Relaxed structures from a DFT study of these cases:
- methoxo(methyl)bis(methylcyclopentadienyl)hafnium adsorbed on a full inhibitor layer of ethanol (bound by EtOH → C2H5O* + ½ H2; 5.7 per nm²) on bare Ru(0001)
- the reaction Hf(MeCp)2Me(OMe) → C14H19HfO* + H* (by C-H scission; Hf(MeCp)2Me(OMe) = methoxo(methyl)bis(methylcyclopentadienyl)hafnium) at a full inhibitor layer of ethanol (bound by EtOH → C2H5O* + ½ H2; 5.7 per nm²) on bare Ru(0001)
- the reaction [C2H5O]* + Hf(MeCp)2Me(OMe) → Me* + [C2H5O]Hf(MeCp)2(OMe) (Hf(MeCp)2Me(OMe) = methoxo(methyl)bis(methylcyclopentadienyl)hafnium) at a full inhibitor layer of ethanol (bound by EtOH → C2H5O* + ½ H2; 5.7 per nm²) on bare Ru(0001)
- the reaction Hf(MeCp)2Me(OMe) → Hf(MeCp)2(OMe)* + Me* (Hf(MeCp)2Me(OMe) = methoxo(methyl)bis(methylcyclopentadienyl)hafnium) at a full inhibitor layer of ethanol (bound by EtOH → C2H5O* + ½ H2; 5.7 per nm²) on bare Ru(0001)
- methoxo(methyl)bis(methylcyclopentadienyl)hafnium adsorbed on a full inhibitor layer of ethanol (bound by EtOH → C2H5O* + ½ H2; 5.7 per nm²), less one molecule per cell, on bare Ru(0001)
- the reaction Hf(MeCp)2Me(OMe) → C14H19HfO* + H* (by C-H scission; Hf(MeCp)2Me(OMe) = methoxo(methyl)bis(methylcyclopentadienyl)hafnium) at a full inhibitor layer of ethanol (bound by EtOH → C2H5O* + ½ H2; 5.7 per nm²), less one molecule per cell, on bare Ru(0001)
- the reaction [C2H5O]* + Hf(MeCp)2Me(OMe) → Me* + [C2H5O]Hf(MeCp)2(OMe) (Hf(MeCp)2Me(OMe) = methoxo(methyl)bis(methylcyclopentadienyl)hafnium) at a full inhibitor layer of ethanol (bound by EtOH → C2H5O* + ½ H2; 5.7 per nm²), less one molecule per cell, on bare Ru(0001)

They can include metastable forms and reference structures, such as a clean host or a free molecule. Learned potentials proposed many of the starting structures, and made any amorphous part.

A slab (C32H65HfO10Ru100), relaxed in r2SCAN+rVV10 with the first 50 atoms held:
208
Lattice="13.485 0 0 -6.7425 11.6784 0 0 0 30" pbc="T T F"
Ru 0 1.557 6
Ru 2.697 1.557 6
Ru 5.394 1.557 6
Ru 8.091 1.557 6
Ru 10.788 1.557 6
Ru -1.349 3.893 6
Ru 1.348 3.893 6
Ru 4.045 3.893 6
Ru 6.742 3.893 6
Ru 9.439 3.893 6
Ru -2.697 6.229 6
Ru 0 6.229 6
Ru 2.697 6.229 6
Ru 5.394 6.229 6
Ru 8.091 6.229 6
Ru -4.046 8.564 6
Ru -1.349 8.564 6
Ru 1.348 8.564 6
Ru 4.045 8.564 6
Ru 6.742 8.564 6
Ru -5.394 10.9 6
Ru -2.697 10.9 6
Ru 0 10.9 6
Ru 2.697 10.9 6
Ru 5.394 10.9 6
Ru 1.348 0.779 8.126
Ru 4.045 0.779 8.126
Ru 6.742 0.779 8.126
Ru 9.439 0.779 8.126
Ru 12.136 0.779 8.126
Ru 0 3.114 8.126
Ru 2.697 3.114 8.126
Ru 5.394 3.114 8.126
Ru 8.091 3.114 8.126
Ru 10.788 3.114 8.126
Ru -1.349 5.45 8.126
Ru 1.348 5.45 8.126
Ru 4.045 5.45 8.126
Ru 6.742 5.45 8.126
Ru 9.439 5.45 8.126
Ru -2.697 7.786 8.126
Ru 0 7.786 8.126
Ru 2.697 7.786 8.126
Ru 5.394 7.786 8.126
Ru 8.091 7.786 8.126
Ru -4.046 10.121 8.126
Ru -1.349 10.121 8.126
Ru 1.348 10.121 8.126
Ru 4.045 10.121 8.126
Ru 6.742 10.121 8.126
Ru 2.678 1.549 10.246
Ru 5.411 1.549 10.244
Ru 0.016 1.55 10.246
Ru -1.351 3.904 10.244
Ru 4.053 3.905 10.244
Ru 6.745 3.881 10.245
Ru 0.007 6.224 10.219
Ru 8.103 6.24 10.248
Ru -4.053 8.55 10.243
Ru -1.336 8.564 10.246
Ru 6.741 8.56 10.222
Ru -2.692 10.905 10.242
Ru 10.775 1.548 10.252
Ru 8.085 1.561 10.275
Ru 1.357 3.901 10.28
Ru 9.443 3.892 10.252
Ru -2.693 6.216 10.273
Ru 2.699 6.219 10.274
Ru 5.386 6.223 10.274
Ru 1.343 8.57 10.256
Ru 4.048 8.57 10.26
Ru -5.399 10.916 10.282
Ru 0.001 10.907 10.268
Ru 2.7 10.895 10.251
Ru 5.392 10.897 10.279
Ru 4.04 0.828 12.283
Ru 9.427 0.772 12.299
Ru 12.128 0.816 12.294
Ru -0.033 3.095 12.285
Ru 2.744 3.118 12.302
Ru 5.348 3.105 12.297
Ru 10.84 3.093 12.301
Ru 8.112 3.156 12.31
Ru 6.758 5.416 12.296
Ru 9.416 5.425 12.307
Ru -1.326 5.472 12.312
Ru 1.341 5.461 12.329
Ru 4.041 5.472 12.304
Ru -2.727 7.819 12.286
Ru 0.016 7.753 12.301
Ru 2.723 7.776 12.3
Ru 5.397 7.772 12.308
Ru 8.046 7.798 12.305
Ru -3.996 10.107 12.284
Ru -1.365 10.077 12.306
Ru 1.316 10.097 12.285
Ru 6.739 10.075 12.296
Ru 1.348 0.762 12.384
Ru 6.767 0.764 12.357
Ru 4.007 10.129 12.354
O 4.073 2.336 13.843
O 6.683 8.509 13.849
O -2.701 9.287 13.841
O -1.323 2.392 13.853
O 8.214 4.651 13.911
O -0.006 6.275 13.857
O 6.761 0.675 14.336
O 1.421 0.833 14.362
H 2.824 8.277 14.388
O 3.916 10.054 14.371
H 8.818 0.477 14.599
H 1.872 9.778 14.595
C 2.866 9.321 14.857
H -5.314 10.527 14.907
H 6.58 11.283 14.876
C 7.917 0.977 15.047
H 8.126 2.057 15.004
H -3.27 6.048 15.076
C -5.847 11.466 15.136
H 6.493 6.264 15.246
H 4.891 6.992 15.229
C 4.14 2.418 15.267
C -1.211 2.562 15.263
H 5.564 4.019 15.281
H 3.88 4.555 15.289
C 8.643 4.599 15.269
C 0.03 6.371 15.286
C 6.503 8.417 15.268
C -2.69 9.256 15.263
H 9.341 3.761 15.372
H -3.161 11.332 15.398
H -0.17 2.352 15.524
H -1.424 3.616 15.488
H 1.155 4.552 15.526
H 2.136 6.024 15.481
H 0.107 7.434 15.549
H -1.434 10.982 15.484
H 4.867 1.669 15.595
H 3.147 2.155 15.648
H 8.664 6.74 15.565
C 5.898 7.087 15.646
H -1.914 8.544 15.572
H -3.661 8.869 15.597
H 5.849 9.243 15.563
H 11.483 0.602 15.699
H 10.289 1.898 15.73
C 4.57 3.803 15.682
C 9.324 5.881 15.691
H -0.923 5.993 15.674
H 7.48 8.555 15.742
C 1.198 5.597 15.846
C -2.421 10.635 15.8
H 7.767 4.39 15.898
C 11.318 1.645 15.985
C 2.944 9.128 16.363
C 7.769 0.534 16.494
H 0.839 11.138 16.545
C 1.015 0.07 16.626
H 3.838 8.563 16.629
H 9.616 5.821 16.744
H 5.851 6.992 16.735
H 2.068 8.582 16.72
H 4.599 3.89 16.773
H 2.06 0.162 16.925
H 0.491 0.985 16.906
H 6.919 1.05 16.949
H 1.192 5.636 16.939
H 2.983 10.099 16.859
H -2.488 10.635 16.891
H 8.667 0.762 17.072
H 11.441 1.742 17.068
H -6.166 10.917 17.185
H -2.217 7.456 17.537
H -4.541 8.39 17.579
H -0.502 9.523 17.748
H 7.681 9.162 18.537
H 3.532 0.764 18.557
C -2.039 7.407 18.601
C 8.476 8.411 18.569
H 0.83 8.745 18.611
H 7.995 7.437 18.715
C -0.164 9.185 18.729
H 5.24 0.39 18.848
C 4.223 0.243 19.232
H 9.999 5.843 19.276
C -1.11 8.191 19.311
O -2.83 10.568 19.299
H -0.059 10.064 19.367
C -2.713 6.555 19.521
H -5.973 11.322 19.615
Hf -3.436 8.919 20.105
H 4.157 0.721 20.218
H 1.702 0.728 20.644
C -1.246 7.863 20.684
C -5.72 11.554 20.651
C -2.205 6.821 20.803
H 6.964 8.731 20.882
H 0.102 0.188 21.152
C -5.107 10.383 21.347
C 7.867 9.062 21.372
H -0.669 8.292 21.491
H -2.514 6.346 21.721
C -4.745 8.252 22.133
C -3.907 10.377 22.097
H -3.26 11.229 22.248
H 8.615 7.198 22.33
C -3.678 9.067 22.579
H -2.841 8.749 23.181

A slab (C32H65HfO10Ru100), relaxed in r2SCAN+rVV10 with the first 50 atoms held:
208
Lattice="13.485 0 0 -6.7425 11.6784 0 0 0 30" pbc="T T F"
Ru 0 1.557 6
Ru 2.697 1.557 6
Ru 5.394 1.557 6
Ru 8.091 1.557 6
Ru 10.788 1.557 6
Ru -1.349 3.893 6
Ru 1.348 3.893 6
Ru 4.045 3.893 6
Ru 6.742 3.893 6
Ru 9.439 3.893 6
Ru -2.697 6.229 6
Ru 0 6.229 6
Ru 2.697 6.229 6
Ru 5.394 6.229 6
Ru 8.091 6.229 6
Ru -4.046 8.564 6
Ru -1.349 8.564 6
Ru 1.348 8.564 6
Ru 4.045 8.564 6
Ru 6.742 8.564 6
Ru -5.394 10.9 6
Ru -2.697 10.9 6
Ru 0 10.9 6
Ru 2.697 10.9 6
Ru 5.394 10.9 6
Ru 1.348 0.779 8.126
Ru 4.045 0.779 8.126
Ru 6.742 0.779 8.126
Ru 9.439 0.779 8.126
Ru 12.136 0.779 8.126
Ru 0 3.114 8.126
Ru 2.697 3.114 8.126
Ru 5.394 3.114 8.126
Ru 8.091 3.114 8.126
Ru 10.788 3.114 8.126
Ru -1.349 5.45 8.126
Ru 1.348 5.45 8.126
Ru 4.045 5.45 8.126
Ru 6.742 5.45 8.126
Ru 9.439 5.45 8.126
Ru -2.697 7.786 8.126
Ru 0 7.786 8.126
Ru 2.697 7.786 8.126
Ru 5.394 7.786 8.126
Ru 8.091 7.786 8.126
Ru -4.046 10.121 8.126
Ru -1.349 10.121 8.126
Ru 1.348 10.121 8.126
Ru 4.045 10.121 8.126
Ru 6.742 10.121 8.126
Ru 0.014 1.547 10.246
Ru 2.682 1.549 10.247
Ru -1.351 3.903 10.246
Ru 4.058 3.903 10.247
Ru 6.74 3.885 10.241
Ru 0.008 6.221 10.222
Ru 8.104 6.244 10.243
Ru -4.05 8.548 10.24
Ru -1.336 8.566 10.245
Ru 1.338 8.56 10.24
Ru 4.053 8.557 10.249
Ru 6.744 8.564 10.224
Ru -2.69 10.906 10.244
Ru 2.707 10.91 10.239
Ru 5.41 1.549 10.255
Ru 10.781 1.544 10.263
Ru 8.09 1.56 10.268
Ru 1.358 3.895 10.276
Ru 9.451 3.888 10.254
Ru -2.691 6.213 10.273
Ru 2.705 6.211 10.272
Ru 5.382 6.226 10.271
Ru -5.399 10.911 10.285
Ru -0.009 10.907 10.266
Ru 5.397 10.905 10.295
Ru 4.067 0.822 12.298
Ru 6.809 0.752 12.345
Ru 9.37 0.793 12.347
Ru 12.133 0.802 12.321
Ru -0.039 3.086 12.281
Ru 2.749 3.119 12.305
Ru 5.358 3.104 12.308
Ru 10.842 3.095 12.318
Ru 8.105 3.168 12.295
Ru 6.767 5.414 12.296
Ru 9.414 5.445 12.307
Ru -1.327 5.465 12.312
Ru 1.349 5.45 12.326
Ru 4.042 5.479 12.31
Ru 0.007 7.736 12.293
Ru -2.72 7.815 12.289
Ru 2.729 7.803 12.306
Ru 5.421 7.775 12.316
Ru 8.049 7.806 12.304
Ru -3.989 10.106 12.28
Ru -1.375 10.089 12.31
Ru 1.367 10.061 12.271
Ru 3.996 10.117 12.31
Ru 6.73 10.084 12.312
Ru 1.358 0.759 12.377
O -2.706 9.285 13.841
O -1.274 2.404 13.893
O 4.088 2.354 13.861
O 8.117 4.739 13.896
O 0.008 6.269 13.851
O 6.736 8.493 13.876
O 2.652 9.332 13.863
O 8.047 0.598 14.084
O 1.522 0.841 14.361
H 7.12 2.305 14.805
H -5.197 10.536 14.912
H 6.709 11.313 14.982
C 7.938 1.62 15.074
H 8.86 2.215 15.072
C -0.923 2.716 15.241
H -3.344 5.996 15.193
H 5.73 6.395 15.175
C -5.699 11.486 15.17
C 4.124 2.47 15.28
H 5.499 4.118 15.319
H 10.296 4.243 15.341
H 3.8 4.595 15.257
C 8.267 4.953 15.296
C 0.05 6.395 15.275
C 6.708 8.309 15.295
C -2.657 9.286 15.258
C 2.494 9.453 15.274
H -1.192 10.833 15.335
H -2.864 11.407 15.346
H 0.139 2.479 15.359
H -1.054 3.797 15.373
H 2.178 6.197 15.433
H 4.636 7.747 15.411
H 3.433 11.363 15.374
H 0.042 7.464 15.52
H 1.491 9.849 15.472
H 3.134 2.181 15.648
H 1.3 4.67 15.566
H 7.71 5.851 15.571
H 7.692 7.946 15.611
H -1.971 8.49 15.574
H -3.658 9.048 15.637
H 4.546 10.009 15.569
H 4.861 1.75 15.657
C 4.499 3.874 15.688
C 9.721 5.107 15.677
H -0.865 5.946 15.677
C 5.613 7.349 15.693
H 2.565 8.451 15.716
C -2.193 10.637 15.733
H 7.813 4.108 15.828
C 1.279 5.727 15.841
H 6.555 9.285 15.765
C 3.551 10.377 15.824
H 11.918 0.875 16.148
H 10.661 2.118 16.076
C 11.727 1.945 16.235
H 6.768 0.456 16.47
C 7.687 1.043 16.454
C 1.269 0.107 16.646
H 8.512 0.405 16.774
H 4.486 3.976 16.777
H 9.82 5.207 16.763
H 5.633 7.176 16.774
H -2.177 10.677 16.823
H 2.334 0.208 16.861
H 0.769 1.031 16.942
H 1.29 5.814 16.932
H 3.475 10.464 16.913
H 7.583 1.858 17.179
H 11.978 2.261 17.252
H -1.901 7.046 17.308
H -5.866 10.969 17.259
H -4.111 7.953 17.436
H -0.338 9.339 17.397
H 1.111 8.457 17.882
C -1.608 7.032 18.346
C 0.183 8.905 18.251
C -4.537 7.996 18.443
H 8.155 8.752 18.43
H 3.95 0.444 18.592
H 8.465 7.027 18.622
C -0.652 7.879 18.941
H 0.453 9.717 18.928
H 5.646 0.096 18.97
H -2.889 5.406 19.185
O -2.408 10.213 19.23
C -2.135 6.163 19.341
C -2.132 11.575 19.274
H -5.913 10.623 19.783
Hf -2.928 8.495 19.95
H 4.468 0.306 20.283
C -0.63 7.571 20.326
H 2.007 0.075 20.449
C -1.513 6.483 20.559
C -5.402 10.928 20.698
H 7.531 8.045 20.836
H 0.001 8.048 21.063
C 8.423 8.429 21.307
C -4.659 9.786 21.31
H -6.162 11.31 21.386
H -1.697 6.01 21.512
C -4.096 7.664 21.999
C -3.434 9.851 22.015
H 9.357 6.597 22.159
H -2.852 10.747 22.177
C -3.079 8.548 22.434
H -2.195 8.28 22.992

A slab (C18H45O9Ru100), relaxed in r2SCAN+rVV10 with the first 50 atoms held:
172
Lattice="13.485 0 0 -6.7425 11.6784 0 0 0 25" pbc="T T F"
Ru 0 1.557 6
Ru 2.697 1.557 6
Ru 5.394 1.557 6
Ru 8.091 1.557 6
Ru 10.788 1.557 6
Ru -1.349 3.893 6
Ru 1.348 3.893 6
Ru 4.045 3.893 6
Ru 6.742 3.893 6
Ru 9.439 3.893 6
Ru -2.697 6.229 6
Ru 0 6.229 6
Ru 2.697 6.229 6
Ru 5.394 6.229 6
Ru 8.091 6.229 6
Ru -4.046 8.564 6
Ru -1.349 8.564 6
Ru 1.348 8.564 6
Ru 4.045 8.564 6
Ru 6.742 8.564 6
Ru -5.394 10.9 6
Ru -2.697 10.9 6
Ru 0 10.9 6
Ru 2.697 10.9 6
Ru 5.394 10.9 6
Ru 1.348 0.779 8.126
Ru 4.045 0.779 8.126
Ru 6.742 0.779 8.126
Ru 9.439 0.779 8.126
Ru 12.136 0.779 8.126
Ru 0 3.114 8.126
Ru 2.697 3.114 8.126
Ru 5.394 3.114 8.126
Ru 8.091 3.114 8.126
Ru 10.788 3.114 8.126
Ru -1.349 5.45 8.126
Ru 1.348 5.45 8.126
Ru 4.045 5.45 8.126
Ru 6.742 5.45 8.126
Ru 9.439 5.45 8.126
Ru -2.697 7.786 8.126
Ru 0 7.786 8.126
Ru 2.697 7.786 8.126
Ru 5.394 7.786 8.126
Ru 8.091 7.786 8.126
Ru -4.046 10.121 8.126
Ru -1.349 10.121 8.126
Ru 1.348 10.121 8.126
Ru 4.045 10.121 8.126
Ru 6.742 10.121 8.126
Ru 0.012 1.547 10.247
Ru 2.683 1.549 10.248
Ru -1.352 3.902 10.247
Ru 4.056 3.904 10.246
Ru 6.741 3.887 10.24
Ru 0.007 6.22 10.223
Ru 8.103 6.241 10.243
Ru -4.05 8.55 10.242
Ru -1.338 8.566 10.246
Ru 1.339 8.56 10.241
Ru 4.052 8.557 10.249
Ru 6.743 8.565 10.224
Ru -2.691 10.905 10.247
Ru 2.705 10.909 10.24
Ru 5.408 1.548 10.254
Ru 10.782 1.545 10.262
Ru 8.09 1.56 10.266
Ru 1.357 3.895 10.276
Ru 9.45 3.888 10.253
Ru -2.691 6.215 10.274
Ru 2.704 6.212 10.272
Ru 5.382 6.226 10.27
Ru -5.398 10.911 10.286
Ru -0.01 10.906 10.268
Ru 5.397 10.904 10.295
Ru 4.067 0.822 12.297
Ru 6.809 0.756 12.343
Ru 9.371 0.791 12.344
Ru 12.135 0.8 12.318
Ru -0.039 3.085 12.279
Ru 2.749 3.119 12.302
Ru 5.358 3.101 12.304
Ru 10.84 3.096 12.316
Ru 8.102 3.165 12.29
Ru 6.766 5.415 12.294
Ru 9.411 5.442 12.303
Ru -1.326 5.466 12.311
Ru 1.343 5.454 12.324
Ru 4.041 5.477 12.307
Ru 0.004 7.734 12.292
Ru -2.718 7.817 12.29
Ru 2.727 7.801 12.305
Ru 5.421 7.777 12.312
Ru 8.049 7.805 12.301
Ru -3.992 10.104 12.284
Ru -1.378 10.087 12.311
Ru 1.368 10.064 12.272
Ru 3.994 10.113 12.307
Ru 6.73 10.082 12.31
Ru 1.358 0.761 12.377
O -1.279 2.404 13.89
O 4.088 2.358 13.858
O 8.117 4.742 13.896
O 0.011 6.278 13.862
O 6.737 8.492 13.879
O -2.699 9.283 13.861
O 2.65 9.333 13.866
O 8.057 0.608 14.081
O 1.531 0.842 14.358
H 7.135 2.321 14.794
H -5.186 10.541 14.929
H 8.879 2.241 15.036
H 6.719 11.318 14.989
C 7.959 1.644 15.06
C -0.921 2.725 15.235
H 3.843 4.614 15.222
H -3.334 6.009 15.158
H 5.735 6.388 15.176
C -5.689 11.493 15.176
H 0.142 2.487 15.349
C 4.129 2.486 15.276
H 5.533 4.109 15.293
H 10.31 4.259 15.313
C 8.281 4.959 15.293
H 2.234 6.174 15.344
C 0.11 6.429 15.282
C 6.689 8.312 15.296
C -2.612 9.266 15.279
C 2.509 9.476 15.277
H -1.136 10.806 15.329
H 3.457 11.384 15.33
H -1.049 3.807 15.358
H 4.623 7.733 15.356
H -2.803 11.389 15.408
H 1.327 4.672 15.535
H 0.15 7.501 15.504
H 1.511 9.88 15.481
H 4.567 10.029 15.531
H 7.72 5.855 15.57
H 7.672 7.956 15.627
H -1.925 8.462 15.567
H 4.857 1.759 15.658
H 3.137 2.217 15.651
C 4.529 3.888 15.665
C 9.739 5.124 15.654
H -0.803 6.02 15.732
C 5.592 7.347 15.677
H 2.583 8.482 15.735
H -3.605 9.029 15.682
H 7.838 4.114 15.833
C 1.344 5.732 15.8
H 6.522 9.289 15.76
C 3.577 10.405 15.796
C -2.124 10.608 15.757
H 10.666 2.136 16.082
H 11.92 0.891 16.15
C 11.733 1.961 16.235
H 6.82 0.487 16.486
C 7.731 1.084 16.45
C 1.276 0.136 16.647
H 9.857 5.226 16.737
H 8.567 0.462 16.77
H 4.517 4.007 16.752
H 5.574 7.188 16.759
H -2.061 10.645 16.849
H 2.34 0.239 16.866
H 0.781 1.068 16.924
H 1.415 5.828 16.887
H 3.519 10.512 16.883
H 7.626 1.907 17.164
H 11.989 2.277 17.25
H -5.87 11.016 17.276

A slab (C18H45O9Ru100), relaxed in r2SCAN+rVV10 with the first 50 atoms held:
172
Lattice="13.485 0 0 -6.7425 11.6784 0 0 0 25" pbc="T T F"
Ru 0 1.557 6
Ru 2.697 1.557 6
Ru 5.394 1.557 6
Ru 8.091 1.557 6
Ru 10.788 1.557 6
Ru -1.349 3.893 6
Ru 1.348 3.893 6
Ru 4.045 3.893 6
Ru 6.742 3.893 6
Ru 9.439 3.893 6
Ru -2.697 6.229 6
Ru 0 6.229 6
Ru 2.697 6.229 6
Ru 5.394 6.229 6
Ru 8.091 6.229 6
Ru -4.046 8.564 6
Ru -1.349 8.564 6
Ru 1.348 8.564 6
Ru 4.045 8.564 6
Ru 6.742 8.564 6
Ru -5.394 10.9 6
Ru -2.697 10.9 6
Ru 0 10.9 6
Ru 2.697 10.9 6
Ru 5.394 10.9 6
Ru 1.348 0.779 8.126
Ru 4.045 0.779 8.126
Ru 6.742 0.779 8.126
Ru 9.439 0.779 8.126
Ru 12.136 0.779 8.126
Ru 0 3.114 8.126
Ru 2.697 3.114 8.126
Ru 5.394 3.114 8.126
Ru 8.091 3.114 8.126
Ru 10.788 3.114 8.126
Ru -1.349 5.45 8.126
Ru 1.348 5.45 8.126
Ru 4.045 5.45 8.126
Ru 6.742 5.45 8.126
Ru 9.439 5.45 8.126
Ru -2.697 7.786 8.126
Ru 0 7.786 8.126
Ru 2.697 7.786 8.126
Ru 5.394 7.786 8.126
Ru 8.091 7.786 8.126
Ru -4.046 10.121 8.126
Ru -1.349 10.121 8.126
Ru 1.348 10.121 8.126
Ru 4.045 10.121 8.126
Ru 6.742 10.121 8.126
Ru 0.013 1.547 10.242
Ru 2.68 1.548 10.24
Ru 5.4 1.554 10.245
Ru -1.357 3.908 10.246
Ru 4.053 3.906 10.243
Ru 6.738 3.881 10.247
Ru 0 6.222 10.226
Ru 8.101 6.24 10.247
Ru 6.746 8.558 10.219
Ru -2.687 10.902 10.249
Ru -0.01 10.896 10.238
Ru 2.709 10.89 10.243
Ru 8.09 1.571 10.255
Ru 10.777 1.551 10.25
Ru 1.356 3.898 10.277
Ru 9.441 3.89 10.259
Ru -2.703 6.222 10.291
Ru 2.701 6.217 10.263
Ru 5.38 6.223 10.261
Ru -4.045 8.546 10.256
Ru -1.338 8.562 10.254
Ru 1.347 8.563 10.269
Ru 4.047 8.571 10.267
Ru -5.397 10.912 10.285
Ru 5.387 10.894 10.28
Ru 6.774 0.748 12.301
Ru 4.047 0.825 12.284
Ru 9.386 0.761 12.299
Ru 12.127 0.819 12.293
Ru -0.043 3.095 12.28
Ru 2.743 3.118 12.297
Ru 5.352 3.092 12.312
Ru 10.83 3.09 12.311
Ru 8.092 3.155 12.317
Ru 6.758 5.401 12.294
Ru 9.416 5.441 12.319
Ru -1.325 5.466 12.318
Ru 1.349 5.451 12.325
Ru 4.037 5.48 12.304
Ru 0.025 7.748 12.302
Ru -2.698 7.833 12.327
Ru 2.729 7.764 12.296
Ru 5.404 7.759 12.304
Ru 8.058 7.797 12.305
Ru -4.027 10.134 12.278
Ru -1.393 10.076 12.313
Ru 1.323 10.14 12.291
Ru 6.735 10.087 12.294
Ru 1.343 0.771 12.37
Ru 4.022 10.109 12.382
O 6.704 8.479 13.825
O 4.051 2.321 13.851
O -1.312 2.368 13.854
O 8.036 4.682 13.875
O 0.008 6.12 13.859
O 1.326 11.672 13.852
O -2.352 9.221 13.997
O 1.362 0.91 14.347
O 4.041 10.065 14.386
H 3.553 8.085 14.745
H 2.209 9.226 14.847
H -0.676 8.385 14.856
H -4.764 10.703 14.874
H 6.973 10.945 14.876
C -1.506 9.047 15.135
C 3.286 9.115 15.077
C -5.554 11.438 15.121
H 5.435 0.557 15.152
H 8.617 2.175 15.154
C 0.057 5.784 15.248
H 8.562 7.407 15.247
C 6.603 8.269 15.236
H 3.758 0.071 15.327
C 8.134 0.107 15.268
C 4.06 2.195 15.274
C -1.189 2.406 15.276
H 0.165 4.699 15.315
C 7.932 4.783 15.292
H 6.905 1.868 15.398
H 5.985 7.376 15.39
H -1.07 10.022 15.38
H 11.794 0.324 15.532
H -0.125 2.301 15.502
H 9.918 5.564 15.484
H 7.403 5.708 15.525
H 2.153 6.184 15.461
H 10.433 1.431 15.641
H 3.046 2.399 15.63
H -1.533 3.39 15.611
H 6.069 9.128 15.648
H 2.382 11.443 15.569
C 4.498 0.801 15.655
C 7.905 1.536 15.68
H 4.739 2.959 15.672
H 9.809 3.822 15.73
H 7.316 3.956 15.652
H -0.904 6.068 15.693
H 0.644 11.112 15.705
C 7.974 8.113 15.839
H -4.973 9.055 15.834
C 11.482 1.304 15.9
C 9.305 4.77 15.921
C 1.21 6.473 15.932
H 1.11 7.557 15.863
H -2.751 7.569 16.09
C -2.244 8.503 16.335
C 1.229 0.068 16.611
C 3.485 9.222 16.585
H 4.642 0.71 16.736
H -2.985 9.216 16.701
H 8.037 1.665 16.758
H 2.167 0.551 16.887
H 0.408 0.725 16.897
H 7.914 7.749 16.869
H 4.51 8.997 16.876
H 3.255 10.23 16.936
H 11.574 1.328 16.99
H 9.24 4.922 17.002
H 1.243 6.191 16.988
H -1.531 8.309 17.141
H 2.826 8.522 17.103
H -5.608 10.822 17.189
